Relaxed point defects in Sr8SbBi3Te2 (C2)

Each is one defect in a periodic cell, named by the atoms that it adds and removes. Nearby atoms may have rearranged, and its site needn't be the most stable one. Unless it was free, the lattice is the bulk crystal's, which may come from another functional.

One Te vacancy (Bi15Sb5Sr40Te9), relaxed in r2SCAN+rVV10:
69
Lattice="0 10.0327 0 -7.079 -15.049 14.1688 14.1794 15.049 7.0956" pbc="T T T"
Sb 0.006 3.695 0.011
Sr -0.755 0.739 1.811
Sr 2.764 3.232 1.814
Bi -0.914 7.529 2.625
Sr 5.389 9.284 2.721
Bi 3.557 6.343 3.557
Sr 1.793 9.316 4.38
Bi 0.949 2.509 4.498
Bi 8.014 17.568 4.479
Sr 0.777 5.777 5.296
Sr 7.9 10.791 5.268
Sr 4.337 13.223 5.328
Te -2.659 -5.02 6.194
Te 11.523 15.046 6.217
Sr -1.737 1.764 6.317
Sr 5.338 6.814 6.322
Sr 12.454 21.831 6.333
Sb 0.002 -1.308 7.09
Sb 7.09 13.716 7.082
Sr 1.692 1.775 7.881
Sr 8.815 16.82 7.85
Te 2.651 5.014 7.984
Te 9.759 10.032 7.972
Sr 6.289 10.762 8.82
Sr -4.33 -6.792 8.881
Sr -0.773 -4.267 8.882
Sr 2.734 8.248 8.915
Sr 9.852 13.271 8.888
Bi -0.946 2.516 9.71
Bi 6.144 7.535 9.681
Sr -1.733 -0.735 9.838
Sr 5.365 4.268 9.83
Sr 12.453 19.33 9.847
Bi -3.544 -3.7 10.627
Bi 3.548 1.306 10.622
Bi 10.634 16.366 10.629
Sr -5.357 -10.769 11.426
Sr 1.737 4.282 11.418
Sr 8.811 9.308 11.413
Bi 8.013 12.547 11.549
Bi 0.922 -2.505 11.573
Sr -2.758 -6.794 12.383
Sr 0.773 0.75 12.381
Sr 7.862 5.765 12.375
Sr 4.337 8.254 12.379
Sr 11.425 13.269 12.382
Te -2.655 -0.004 13.298
Te 4.44 5.013 13.283
Sr -1.732 -3.25 13.411
Sr 5.365 1.765 13.404
Sb 0.019 3.694 14.163
Sb 7.096 8.718 14.168
Sr -5.346 -8.27 14.942
Sr 1.738 -3.252 14.938
Sr 8.824 11.8 14.939
Te -4.416 -5.02 15.057
Te 2.665 -0.005 15.06
Te 9.752 15.047 15.056
Sr -0.755 0.737 15.971
Sr 2.773 3.235 15.97
Sr 6.338 5.763 15.962
Bi -0.92 -2.512 16.802
Bi 6.17 2.513 16.791
Sr 5.373 9.297 16.921
Bi 3.574 6.334 17.708
Sr 1.746 -0.728 18.511
Bi 8.027 7.529 18.651
Sr 4.351 3.235 19.469
Sr 7.867 10.779 19.475
